Relaxed structures: Cmc21 Mg2PN3(100) on C2/c Ta2O5(100)

1 cell of Mg2PN3(100) on 1 of Ta2O5(100), with [001] along [010]; the film is strained by +3.2% and −2.2% in the plane and −0.2% along its normal. The learned potential PET-MAD placed the film on the substrate, for up to three pairs of terminations. DFT then relaxed up to 6 Å on each side of the interface, with the rest of the substrate held and the rest of the film rigid, and the same atoms of each slab alone.

The interface (16 Mg, 24 N, 30 O, 8 P and 12 Ta atoms), relaxed in r2SCAN+rVV10:
90
Lattice="4.8378 0 0 0 5.5109 0 0 0 50.4" pbc="T T F"
O 4.69 2.388 7.001
O 0.137 5.141 7.003
Ta 3.755 0.892 7.808
O 2.269 2.119 7.816
Ta 1.074 3.646 7.81
O 2.556 4.876 7.815
O 4.342 0.986 9.603
O 0.492 3.737 9.606
O 2.139 0.108 10.943
O 2.699 2.864 10.943
Ta 3.644 1.339 11.337
Ta 1.195 4.095 11.338
O 0.348 2.291 12.152
O 4.49 5.046 12.152
O 2.767 1.221 13.256
O 2.071 3.976 13.256
Ta 1.231 2.188 14.073
Ta 3.607 4.943 14.073
O 0.273 0.659 14.458
O 4.565 3.414 14.458
O 1.959 2.548 15.804
O 2.879 5.304 15.804
O 4.565 1.682 17.149
O 0.273 4.437 17.149
Ta 3.607 0.153 17.535
Ta 1.231 2.908 17.535
O 2.071 1.12 18.352
O 2.767 3.876 18.352
O 4.484 0.057 19.471
O 0.368 2.813 19.462
Ta 1.201 1.011 20.281
Ta 3.645 3.762 20.258
O 2.751 2.2 20.625
O 2.114 4.968 20.663
O 0.651 1.45 22.039
O 4.249 4.069 22.025
O 2.824 0.476 23.811
Ta 1.271 1.579 23.859
Ta 3.766 4.216 23.868
O 2.017 3.342 24.011
O 0.414 5.338 24.183
O 4.427 2.495 24.407
Mg 3.854 1.124 25.764
Mg 1.477 4.688 25.758
N 1.296 1.241 26.044
N 3.557 4.61 26.058
P 1.586 2.048 27.402
N 3.271 2.31 27.416
N 0.828 3.559 27.37
P 3.975 3.826 27.402
N 1.203 1.273 28.76
N 3.631 4.611 28.767
Mg 3.953 1.111 28.982
Mg 1.524 4.764 28.966
Mg 1.531 2.007 30.655
Mg 3.95 3.872 30.656
N 3.631 1.871 30.872
N 1.209 4.01 30.874
N 0.839 0.807 32.236
P 3.986 1.086 32.235
P 1.568 4.796 32.235
N 3.256 5.074 32.234
N 3.628 1.874 33.595
N 1.211 4.006 33.594
Mg 1.523 2 33.821
Mg 3.942 3.881 33.819
Mg 3.941 1.126 35.491
Mg 1.523 4.755 35.488
N 1.209 1.254 35.716
N 3.631 4.627 35.714
P 1.568 2.04 37.076
N 3.256 2.319 37.076
N 0.839 3.563 37.078
P 3.986 3.841 37.076
N 1.211 1.251 38.436
N 3.628 4.629 38.436
Mg 3.942 1.125 38.66
Mg 1.523 4.756 38.663
Mg 1.524 2 40.324
Mg 3.942 3.881 40.326
N 3.631 1.862 40.555
N 1.212 4.02 40.557
N 0.845 0.803 41.922
P 3.988 1.101 41.944
P 1.57 4.782 41.944
N 3.263 5.08 41.921
N 3.64 1.871 43.313
N 1.221 4.012 43.314
Mg 1.58 2.032 43.406
Mg 3.998 3.853 43.406

The strained slab of Cmc21 Mg2PN3(100) alone (16 Mg, 24 N and 8 P atoms), relaxed in r2SCAN+rVV10:
48
Lattice="4.8378 0 0 0 5.5109 0 0 0 30.72" pbc="T T F"
Mg 4.013 1.09 6.611
Mg 1.594 4.785 6.611
N 1.233 1.258 6.695
N 3.652 4.617 6.694
P 1.585 2.03 8.066
N 3.279 2.315 8.09
N 0.86 3.559 8.09
P 4.004 3.846 8.066
N 1.225 1.266 9.452
N 3.643 4.608 9.452
Mg 3.958 1.118 9.688
Mg 1.538 4.756 9.688
Mg 1.54 2.003 11.353
Mg 3.959 3.872 11.352
N 3.642 1.868 11.577
N 1.221 4.006 11.579
N 0.85 0.804 12.941
P 3.998 1.083 12.94
P 1.58 4.793 12.94
N 3.268 5.071 12.939
N 3.64 1.871 14.3
N 1.223 4.003 14.3
Mg 1.535 1.997 14.526
Mg 3.954 3.878 14.524
Mg 3.953 1.123 16.196
Mg 1.535 4.752 16.193
N 1.221 1.251 16.421
N 3.642 4.624 16.419
P 1.58 2.037 17.781
N 3.268 2.316 17.781
N 0.85 3.56 17.783
P 3.998 3.838 17.781
N 1.223 1.248 19.141
N 3.64 4.626 19.141
Mg 3.954 1.122 19.365
Mg 1.535 4.753 19.368
Mg 1.535 1.997 21.029
Mg 3.954 3.878 21.031
N 3.643 1.859 21.26
N 1.223 4.017 21.262
N 0.856 0.8 22.627
P 4 1.098 22.649
P 1.581 4.779 22.649
N 3.275 5.077 22.626
N 3.651 1.868 24.018
N 1.233 4.009 24.019
Mg 1.591 2.029 24.111
Mg 4.009 3.851 24.111
